Relaxed surfaces of Rb3W2O8 (P-1)

Miller indices refer to the conventional cell with roughly a = 7.0 Å, b = 7.5 Å, c = 9.7 Å, alpha = 75.9°, beta = 76.8°, gamma = 82.8°. A slab's termination, or an adsorbate's site, needn't be the most stable one. Unless it was free, the lattice is the bulk crystal's, which may come from another functional.

A (011) slab (32 O, 12 Rb and 8 W atoms), relaxed in r2SCAN:
52
Lattice="6.9909 0 0 -1.2945 10.641 0 0 0 27.7721" pbc="T T F"
O 4.843 3.089 7.926
Rb 0.324 6.218 8.205
Rb 2.517 1.639 8.586
O 0.386 3.223 8.865
O 0.385 9.355 9.003
W 5.726 3.064 9.433
O 2.768 6.116 9.458
Rb 3.199 8.981 9.529
O 5.473 1.261 9.906
O 5.678 4.997 9.95
O 5.772 7.734 10.124
O 3.716 3.575 10.356
W 3.896 5.381 10.6
W -0.261 9.513 10.653
O 1.194 0.667 10.869
O 4.845 7.15 11.078
O 4.964 9.834 11.427
O 6.328 2.895 11.564
O 0.93 8.83 11.769
W 6.093 1.103 11.952
Rb 0.318 6.009 12.153
O 3.245 5.495 12.254
Rb 2.279 2.696 12.547
O 4.504 0.986 12.699
O 0.14 1.02 13.386
Rb 3.663 8.236 13.381
O 5.835 6.801 14.386
Rb 1.017 10.227 14.391
O 1.471 6.836 15.073
Rb 3.696 5.126 15.225
O 2.73 2.327 15.518
Rb 5.657 1.813 15.619
W -0.118 6.719 15.82
O 3.751 9.633 16.003
O -0.353 4.927 16.208
O -0.283 8.629 16.345
O 1.13 0.672 16.694
O 4.781 7.154 16.903
W 4.941 8.95 17.119
W 2.079 2.441 17.172
O 2.259 4.247 17.416
O 0.203 0.088 17.649
O 0.297 2.825 17.822
O 0.502 6.561 17.866
Rb 1.482 9.482 18.243
O 3.207 1.705 18.314
W 0.249 4.758 18.34
O 4.295 9.108 18.769
O 5.588 4.599 18.907
Rb 3.458 6.183 19.186
Rb 5.651 1.604 19.567
O 1.132 4.733 19.846

A (101) slab (32 O, 12 Rb and 8 W atoms), relaxed in r2SCAN:
52
Lattice="7.4683 0 0 1.4931 10.487 0 0 0 29.194" pbc="T T F"
O 6.332 4.372 8.161
O 5.832 1.644 8.767
Rb 1.873 4.798 8.842
W 6.068 3.225 9.468
Rb 5.41 6.86 9.878
O 8.266 7.135 9.897
O 4.517 4.164 10.189
O 7.642 3.312 10.306
O 3.113 8.638 10.876
Rb 0.484 0.791 11.325
W 1.679 7.679 11.317
O 3.069 6.153 11.352
O 5.416 2.281 11.464
Rb 5.67 10.237 11.522
O 2.658 4.842 11.789
W 4.085 3.42 11.981
O 8.104 9.015 11.987
O 2.806 2.249 12.357
O 5.895 7.585 12.616
O 1.116 6.777 12.967
Rb 7.807 3.975 13.075
O 4.814 4.088 13.44
W 7.173 7.866 13.81
O 7.279 1.03 14.119
Rb 3.722 6.584 14.161
O 6.583 9.55 14.392
O 1.402 8.718 14.802
Rb 2.769 1.198 15.033
O 6.681 6.752 15.075
W 8.279 10.403 15.384
O 1.677 3.694 15.754
Rb 6.152 3.806 16.119
O 5.375 1.005 16.227
O 0.596 0.197 16.578
O 3.685 5.532 16.837
W 2.406 4.361 17.213
O 7.349 9.253 17.207
O 3.833 2.94 17.405
O 1.075 5.501 17.73
Rb 2.314 8.032 17.672
O 3.423 1.629 17.842
W 4.812 0.102 17.877
Rb 6.007 6.991 17.869
O 4.871 9.63 18.318
O 6.318 4.47 18.888
O 1.974 3.618 19.005
O 5.693 0.647 19.297
Rb 1.081 0.922 19.316
W 7.891 4.556 19.726
Rb 4.618 2.984 20.352
O 8.127 6.138 20.427
O 7.627 3.41 21.033

A (110) slab (48 O, 18 Rb and 12 W atoms), relaxed in r2SCAN:
78
Lattice="9.5687 0 0 0.2196 9.7197 0 0 0 30.9884" pbc="T T F"
Rb 1.104 1.403 8.132
O 6.891 0.663 8.34
Rb 4.141 6.843 8.64
O 9.361 3.73 9.033
Rb 6.573 3.267 9.175
O 2.273 4.908 9.319
O 9.342 6.527 9.29
O 2.064 8.321 9.29
O 9.237 9.402 9.328
O 3.285 2.312 9.729
W 7.361 9.57 9.9
O 5.952 8.456 9.955
W 9.642 5.005 10.229
W 0.735 8.139 10.459
W 2.982 3.83 10.571
O 4.535 4.657 10.879
O 6.834 1.187 11.037
O 8.2 4.788 11.229
O 8.383 8.36 11.179
O 1.038 6.548 11.413
O 1.293 3.934 11.454
Rb 3.83 0.143 11.563
O 1.329 9.244 11.713
Rb 6.31 6.678 12.048
O 3.445 2.952 12.52
Rb 9.296 1.815 12.57
Rb 6.16 3.232 13.103
O 2.473 2.253 13.217
Rb 9.49 8.155 13.85
Rb 2.121 5.088 14.067
O 4.59 1.141 14.241
O 4.922 5.466 14.346
O 5.013 8.205 14.429
O 7.242 0.187 14.492
O 7.428 6.493 14.604
O 1.291 0.688 14.929
O 8.297 3.842 15.013
W 2.894 1.433 15.141
W 5.773 0.094 15.442
W 5.239 6.723 15.546
W 8.118 5.384 15.847
O 2.714 2.975 15.976
O 0.152 6.129 16.06
O 3.584 0.324 16.384
O 3.77 6.63 16.496
O 6.089 1.351 16.642
O 6.218 8.331 16.559
O 6.422 5.676 16.748
Rb 8.891 1.73 16.921
Rb 1.741 8.382 17.138
O 8.539 4.564 17.772
Rb 4.851 3.585 17.886
Rb 1.715 5.002 18.418
O 7.567 3.865 18.469
Rb 4.702 0.14 18.941
O 0.334 7.293 19.276
Rb 7.181 6.674 19.425
O 0.15 2.883 19.535
O 0.405 0.269 19.575
O 2.812 2.029 19.759
O 2.848 8.177 19.81
O 4.178 5.631 19.951
O 6.476 2.16 20.109
W 8.03 2.987 20.418
W 0.928 8.397 20.53
W 1.37 1.812 20.759
O 5.279 8.081 21.033
W 3.87 6.967 21.088
O 7.727 4.505 21.26
O 1.669 0.29 21.698
O 8.738 1.909 21.669
O 1.995 7.135 21.661
O 9.168 8.216 21.698
Rb 4.439 3.55 21.813
O 1.65 3.087 21.955
Rb 7.091 9.694 22.349
O 4.121 6.154 22.648
Rb 0.339 5.414 22.856

A (100) slab (32 O, 12 Rb and 8 W atoms), relaxed in r2SCAN:
52
Lattice="7.4683 0 0 2.3693 9.4291 0 0 0 30.5787" pbc="T T F"
Rb 7.858 6.386 8.341
O 1.356 4.021 9.271
O 6.642 2.136 9.625
Rb 3.825 2.476 9.829
O 6.347 4.939 9.948
O 7.195 8.401 9.906
W 7.467 3.53 10.311
Rb 2.876 9.178 10.583
O 1.463 2.483 11.309
O 3.114 0.356 11.642
O 4.174 4.534 11.559
O 5.084 7.144 11.559
W 6.841 8.333 11.634
O 6.947 3.97 12.142
W 5.588 5.423 12.097
O 7.417 6.639 12.15
O 8.21 9.25 12.284
O 1.134 1.77 12.52
Rb 2.062 4.47 13.351
W 2.587 0.681 13.497
O 5.311 5.411 13.832
O 6.057 8.69 13.794
Rb 6.313 1.992 14.06
O 3.396 2.035 14.285
O 1.203 0.157 14.495
Rb 8.579 7.889 14.762
Rb 4.764 7.274 15.817
O 2.302 5.577 16.084
O 7.577 3.699 16.293
Rb 4.66 3.742 16.518
O 5.663 0.323 16.746
O 7.285 6.473 16.784
W 8.387 5.054 17.081
Rb 1.443 1.265 17.227
O 2.371 3.964 18.058
O 5.133 5.914 18.295
O 4.026 1.764 18.437
O 5.926 8.525 18.428
W 5.386 0.312 18.482
O 7.859 5.378 18.936
W 6.502 6.83 18.945
O 6.8 1.201 19.02
O 8.259 8.019 19.019
O 2.042 3.251 19.27
Rb 2.998 5.985 19.996
W 3.506 2.204 20.268
O 4.627 0.796 20.631
Rb 7.148 3.258 20.75
O 6.148 6.762 20.673
O 4.331 3.598 20.953
O 2.149 1.713 21.307
Rb 5.485 8.777 22.237

A (001) slab (32 O, 12 Rb and 8 W atoms), relaxed in r2SCAN:
52
Lattice="6.9909 0 0 0.9361 7.4094 0 0 0 33.769" pbc="T T F"
O 4.65 5.164 7.668
Rb 1.809 6.358 8.015
O 7.138 4.349 9.075
W 5.206 5.439 9.299
O 6.279 6.856 9.39
O 0.785 1.7 9.742
O 3.742 6.098 10.086
Rb 3.618 1.509 10.352
W 7.086 3.151 10.467
O 5.246 3.903 10.514
O 1.257 3.838 11.606
Rb 1.319 6.804 11.604
O 6.183 1.879 11.785
O 5.225 2.357 12.75
O 3.17 0.359 12.93
Rb 3.917 4.836 12.872
O 6.134 0.279 14.014
W 4.327 1.039 14.071
Rb 0.739 2.698 14.204
O 6.217 5.047 14.597
O 3.643 2.528 14.773
O 1.816 5.712 15.012
W 7.191 6.285 15.401
O 5.122 7.357 15.517
Rb 4.061 4.909 16.47
O 6.806 0.573 16.602
O 6.877 5.746 17.167
Rb 2.631 1.41 17.299
O 2.506 6.371 18.252
W 6.491 0.034 18.368
O 4.876 0.607 18.757
O 3.048 3.791 18.996
O 0.475 1.272 19.172
Rb 5.952 3.621 19.565
W 2.365 5.28 19.699
O 7.549 6.04 19.755
O 3.521 5.96 20.839
Rb 2.775 1.483 20.897
O 1.466 3.962 21.019
O 7.499 4.44 21.984
O 5.435 2.482 22.163
Rb 6.309 6.924 22.165
O 1.446 2.416 23.255
W 6.597 3.168 23.302
Rb 3.073 4.81 23.417
O 2.949 0.221 23.683
O 5.907 4.619 24.027
O 1.349 6.873 24.379
W 1.485 0.88 24.47
O 6.545 1.97 24.694
Rb 5.818 7.37 25.754
O 2.042 1.155 26.101

A (100) slab (32 O, 12 Rb and 8 W atoms), relaxed in r2SCAN:
52
Lattice="7.4683 0 0 2.3693 9.4291 0 0 0 28.3652" pbc="T T F"
Rb 3.207 4.438 8.037
O 6.062 0.966 8.338
O 0.907 2.758 8.26
Rb 3.19 0.7 8.766
O 5.781 3.705 8.827
O 6.314 6.975 8.832
W 6.895 2.308 9.126
Rb 9.313 7.977 9.385
O 0.758 1.09 10.18
O 3.618 2.964 10.329
O 4.258 5.603 10.418
W 5.947 6.905 10.537
O 4.515 8.253 10.533
O 6.341 2.619 10.998
W 4.923 3.949 11.025
O 6.587 5.256 11.164
O 7.257 7.926 11.178
O 0.327 0.396 11.375
Rb 1.459 3.048 12.191
W 4.051 8.672 12.396
O 4.495 3.859 12.728
O 5.12 7.232 12.704
Rb 5.489 0.685 12.897
O 2.563 0.58 13.138
O 2.658 8.212 13.409
Rb 7.689 6.519 13.656
Rb 3.901 5.777 14.709
O 1.464 4.084 14.956
O 6.658 2.287 15.227
Rb 3.732 2.182 15.469
O 7.095 8.437 15.637
O 6.471 5.064 15.661
W 7.539 3.624 15.969
Rb 2.662 9.248 16.174
O 1.426 2.471 16.99
O 4.334 4.37 17.188
O 5.003 7.041 17.201
W 6.667 8.347 17.341
O 2.88 0.248 17.367
O 7.075 4.043 17.832
W 5.643 5.391 17.828
O 7.332 6.694 17.948
O 7.972 9.332 18.036
O 0.994 1.777 18.185
Rb 2.277 4.319 18.98
W 2.326 0.559 19.239
O 5.277 5.322 19.533
O 5.809 8.591 19.538
Rb 6.031 2.167 19.599
O 3.159 1.901 20.027
O 0.846 0.109 20.105
Rb 8.383 7.858 20.328

A (-111) slab (48 O, 18 Rb and 12 W atoms), relaxed in r2SCAN with the first 30 atoms held:
78
Lattice="10.7195 0 0 2.7083 10.5072 0 0 0 28.5148" pbc="T T F"
O 4.187 1.83 11.804
Rb 1.208 0.409 12.079
Rb 8.667 5.083 12.193
O 5.689 3.661 12.468
Rb 7.42 9.472 12.657
O 10.063 2.595 12.801
O 2.038 3.107 12.78
O 11.905 10.366 12.813
O 6.634 0.983 13.143
W 8.402 1.409 13.095
W 3.94 3.506 13.125
Rb 2.095 7.427 13.289
O 3.769 5.167 13.708
O 4.811 8.628 13.713
O 9.349 7.857 13.862
O 4.079 2.65 14.653
O 8.616 1.879 14.802
O 9.659 5.34 14.807
Rb 11.332 3.081 15.226
W 9.488 7.001 15.39
W 5.026 9.098 15.419
O 6.793 9.524 15.372
O 1.523 0.142 15.702
O 11.39 7.4 15.735
O 3.364 7.912 15.713
Rb 6.008 1.035 15.858
O 7.739 6.846 16.046
Rb 4.761 5.425 16.322
Rb 12.22 10.098 16.435
O 9.241 8.677 16.711
O 3.279 7.827 7.827
O 8.412 8.061 8.104
Rb 4.468 0.033 8.309
Rb 3.765 5.033 8.299
O 6.02 6.443 8.75
Rb 9.261 2.523 8.923
O 12.576 10.16 8.894
O 8.678 5.269 9.027
W 7.729 6.767 9.113
W 3.21 9.022 9.133
O 4.735 9.929 9.339
O 5.707 2.899 9.639
O 1.246 3.487 9.557
O 6.125 0.37 10.525
Rb 10.58 8.643 10.502
O 2.891 8.183 10.682
O 7.787 7.332 10.816
W 5.927 2.025 11.132
O 3.275 4.577 11.079
W 1.545 4.096 11.179
O 7.853 2.397 11.501
O 10.484 2.854 11.519
O 11.378 5.583 11.488
Rb 5.118 6.6 11.581
Rb 8.31 3.908 16.934
O 2.049 4.924 17.026
O 2.943 7.653 16.996
O 5.575 8.111 17.014
W 11.883 6.411 17.336
O 10.153 5.93 17.436
W 7.501 8.482 17.383
O 5.641 3.175 17.699
O 10.537 2.324 17.833
Rb 2.848 1.864 18.013
O 7.303 10.137 17.99
O 7.72 7.609 18.876
O 12.182 7.021 18.958
O 8.693 0.578 19.175
W 10.218 1.485 19.381
W 5.699 3.74 19.402
O 4.75 5.238 19.488
O 0.852 0.347 19.621
Rb 4.167 7.984 19.592
O 7.408 4.064 19.765
Rb 9.663 5.475 20.216
Rb 8.96 10.474 20.206
O 5.016 2.446 20.411
O 10.149 2.68 20.688

A (210) slab (64 O, 24 Rb and 16 W atoms), relaxed in r2SCAN with the first 54 atoms held:
104
Lattice="9.7222 0 0 -2.0362 15.5452 0 0 0 31.149" pbc="T T F"
O 6.495 1.883 12.37
O 3.627 7.082 12.539
O -0.079 8.165 12.455
O 6.24 8.135 12.554
O 1.805 13.127 12.925
O 5.965 5.466 13.085
O 5.164 10.569 13.09
O 0.844 10.73 13.128
O 7.897 10.453 13.174
Rb 3.468 0.309 13.311
W 5.136 7.002 13.45
Rb 8.224 3.611 13.713
Rb 4.622 13.22 13.836
W -0.202 9.221 13.854
W 6.402 9.855 14.133
Rb 1.578 5.857 14.151
Rb -2.025 15.466 14.274
W 1.064 12.075 14.537
Rb 4.768 3.222 14.676
O 8.024 8.623 14.813
O 5.356 8.347 14.859
O 1.035 8.508 14.898
O 0.234 13.61 14.902
O 4.395 5.949 15.062
O -0.041 10.941 15.433
O 2.573 11.995 15.449
O 6.279 10.911 15.532
O 1.741 1.649 15.617
O 5.447 0.565 15.7
O 8.06 1.619 15.716
O 3.625 6.611 16.087
O 5.749 14.495 16.247
O -0.005 3.937 16.336
O 6.985 4.052 16.251
O 2.664 4.213 16.29
Rb 3.252 9.338 16.473
W 6.956 0.485 16.612
Rb 8.008 12.639 16.875
W 1.618 2.705 17.016
Rb 6.442 6.704 16.998
W 8.222 3.339 17.295
Rb 1.362 14.885 17.313
Rb -0.205 8.949 17.436
W 2.884 5.558 17.698
Rb 4.552 12.251 17.838
O 7.176 1.83 18.021
O 0.122 2.107 17.975
O 2.855 1.991 18.059
O 2.054 7.094 18.064
O 4.179 14.978 18.224
O 1.779 4.425 18.595
O 4.393 5.478 18.61
O 8.099 4.395 18.694
O 1.524 10.677 18.779
Rb 5.828 13.131 8.137
Rb 3.029 0.573 8.707
O -1.915 14.688 9.113
O 4.048 14.751 9.306
O 2.275 4.369 9.576
O 1.478 13.593 9.573
O 3.933 12.057 9.749
O 7.959 1.445 9.991
O 5.17 1.691 10.015
O 0.784 1.903 9.957
W 3.088 13.514 10.283
W 9.47 0.231 10.445
W 1.37 3.463 10.77
W 6.418 0.854 10.939
Rb 4.792 4.271 10.889
Rb 8.009 6.616 11.198
O 0.031 4.416 11.434
Rb -0.591 12.459 11.369
O 6.047 15.019 11.412
Rb 3.053 9.693 11.651
O 3.405 14.913 11.677
O -1.037 15.488 11.687
O 2.588 12.46 11.918
O 2.502 3.097 12.074
O 5.366 9.481 18.631
O 7.882 10.676 18.804
O 5.45 0.123 19.231
O 7.779 7.995 19.306
O 6.793 13.122 19.261
O -0.211 12.98 19.402
O 2.454 13.253 19.413
Rb 4.892 2.818 19.682
W 6.807 9.454 19.687
Rb -0.063 6.098 19.997
Rb 8.342 0.089 20.116
W 1.4 11.731 20.194
W 7.996 12.366 20.338
Rb 3.348 8.514 20.373
W 2.725 14.541 20.844
O 6.925 10.907 21.028
O -0.12 11.167 21.055
O 5.948 8.572 21.196
O 2.667 11.018 21.192
O 3.983 0.54 21.269
O 1.597 13.43 21.744
O 7.862 13.469 21.718
O 4.274 14.381 21.663
O 5.26 8.997 22.321
Rb 4.916 11.729 22.666
Rb -0.088 15.034 22.912

A (010) slab (48 O, 18 Rb and 12 W atoms), relaxed in r2SCAN:
78
Lattice="6.9909 0 0 -2.2306 9.4628 0 0 0 37.3343" pbc="T T F"
Rb 3.061 7.283 8.048
O 4.979 2.262 8.191
O 1.295 9.345 8.325
W 4.497 1.008 9.334
Rb -0.415 4.012 9.68
O 3.669 9.424 9.687
O 1.567 6.231 10.019
Rb -0.637 8.082 10.151
O 2.337 3.656 10.434
O 4.219 5.818 10.465
O 2.934 0.921 10.577
O 4.776 2.269 10.895
W 2.654 5.336 11.108
W 2.962 2.277 11.992
O 0.499 5.077 12.199
O 1.319 1.852 12.503
Rb 3.832 9.171 12.502
O 3.279 4.035 12.658
O 2.499 6.553 12.702
O -0.414 7.571 13.141
O 3.878 1.447 13.261
Rb 6.065 3.085 13.412
W 0.748 6.293 13.492
O 0.147 5.339 14.883
O 2.665 8.303 14.925
Rb 2.264 0.252 15.029
Rb 4.181 5.777 15.045
O 1.703 7.302 15.132
O 6.462 0.853 15.264
W 3.567 9.297 16.554
Rb 0.576 3.058 16.809
O 4.713 7.998 16.9
O 2.766 4.88 17.339
O 1.765 9.082 17.266
O 3.385 2.217 17.507
Rb 0.464 6.558 17.549
O 5.988 0.974 17.948
O 5.343 4.294 17.964
W 3.71 3.829 18.401
W 3.859 0.686 18.933
O 2.225 0.221 19.37
O 1.58 3.541 19.386
O 4.184 2.298 19.827
Rb 4.874 7.42 19.785
O 2.572 9.098 19.996
O 3.573 4.896 20.068
O 0.625 5.98 20.435
Rb 0.002 1.457 20.525
W 1.771 4.681 20.78
O 1.107 3.662 22.07
O 3.635 6.676 22.202
Rb 5.305 4.263 22.305
Rb 1.157 8.201 22.289
O 2.673 5.675 22.409
O -1.8 8.639 22.451
W 4.59 7.685 23.842
Rb 1.504 1.43 23.923
O 3.691 3.068 24.073
O -1.238 6.406 24.193
O 2.839 7.425 24.632
O 4.289 0.48 24.677
O 6.25 2.663 24.831
Rb 1.506 4.806 24.832
O 4.839 8.901 25.135
W 4.606 2.238 25.342
W 2.684 8.642 26.226
O 2.793 2.246 26.44
O 4.635 3.594 26.758
O 5.232 0.859 26.901
O 1.119 8.159 26.87
Rb -1.016 5.896 27.183
O 3.771 7.747 27.315
O 1.669 4.554 27.648
Rb 0.993 0.503 27.654
W 3.071 3.507 28
O 4.043 4.633 29.01
O 2.589 2.253 29.143
Rb 2.278 6.695 29.286

A (120) slab (64 O, 24 Rb and 16 W atoms), relaxed in r2SCAN with the first 40 atoms held:
104
Lattice="9.7222 0 0 1.3878 14.9386 0 0 0 29.856" pbc="T T F"
Rb 1.578 13.659 12.452
O 2.789 10.242 12.847
Rb 8.13 3.195 13.026
O 9.859 5.383 12.966
O 6.456 5.423 13.062
O 4.395 14.309 13.097
W 6.618 7.754 13.189
W 9.736 7.087 13.377
O 2.237 0.532 13.469
O 9.898 9.418 13.504
Rb 8.224 11.646 13.54
O 6.495 9.458 13.599
O 3.843 4.599 13.719
Rb 5.054 1.183 14.114
W 5.352 5.116 14.474
O 8.241 7.234 14.497
Rb 4.768 11.957 14.53
O 1.251 7.199 14.635
O 0.667 2.161 14.689
O 5.572 7.05 14.708
O 2.664 13.748 15.148
O 6.181 3.698 15.167
O 6.985 13.599 15.221
Rb 3.468 8.84 15.325
W 1.496 0.743 15.382
O 9.717 13.563 15.359
Rb 1.794 4.676 15.742
O 3.005 1.26 16.137
Rb 9.733 9.151 16.316
O 1.741 11.339 16.257
O 4.611 5.326 16.387
O 8.06 11.379 16.352
W 8.222 13.71 16.479
W 1.618 13.043 16.667
O 0.392 0.436 16.794
Rb 8.441 2.664 16.83
O 3.841 6.488 16.759
O 6.711 0.476 16.89
O 5.447 10.555 17.009
Rb 6.658 7.139 17.404
O 8.687 5.229 8.046
Rb 1.582 0.307 8.318
O 9.208 2.218 8.418
O 3.772 1.906 8.758
O 6.601 1.843 8.872
W 9.311 3.946 9.073
Rb 10.166 7.498 9.115
O 9.839 14.482 9.326
O 1.185 4.447 9.636
O 2.826 8.406 9.804
Rb 8.188 12.451 9.799
O 6.25 14.489 9.751
W 8.154 1.158 9.933
W 5.042 1.807 9.938
Rb 6.429 5.807 10.139
O 1.988 9.511 10.24
O 8.206 3.835 10.44
O 3.69 13.608 10.45
O 5.044 3.417 10.624
Rb 4.652 10.136 10.864
O 9.561 1.435 10.984
O 6.861 1.011 11.208
W 5.196 14.108 11.207
Rb 3.101 6.106 11.324
O 4.069 1.079 11.494
O 10.102 11.207 11.463
O 6.067 12.681 11.825
O 5.367 7.647 11.932
O 1.014 7.802 11.862
Rb 1.988 2.945 12.064
O 8.089 7.591 12.058
W 1.262 9.772 12.066
Rb 4.86 2.914 17.792
W 6.974 11.025 17.79
O 9.869 13.206 17.798
O 2.868 13.15 17.924
O 2.169 8.116 18.031
O 7.222 12.995 17.994
O 2.779 4.78 18.362
O 7.856 9.59 18.393
Rb 5.134 14.691 18.532
O 9.709 4.848 18.648
W 3.039 6.69 18.649
O 7.009 4.424 18.872
Rb 3.584 10.662 18.992
O 1.804 2.442 19.232
O 8.364 2.024 19.416
O 4.546 7.189 19.406
O 6.247 11.287 19.616
Rb 0.419 0.052 19.717
W 1.806 4.052 19.918
W 8.416 4.701 19.923
O 1.985 6.308 20.105
Rb 9.769 8.347 20.057
O 5.41 12.391 20.052
O 5.663 1.412 20.22
O 8.118 6.315 20.53
Rb 7.792 13.299 20.741
W 7.259 1.913 20.783
O 9.969 4.016 20.983
O 3.076 3.952 21.098
O 7.362 3.641 21.438
Rb 5.266 5.552 21.538
O 7.883 0.63 21.81
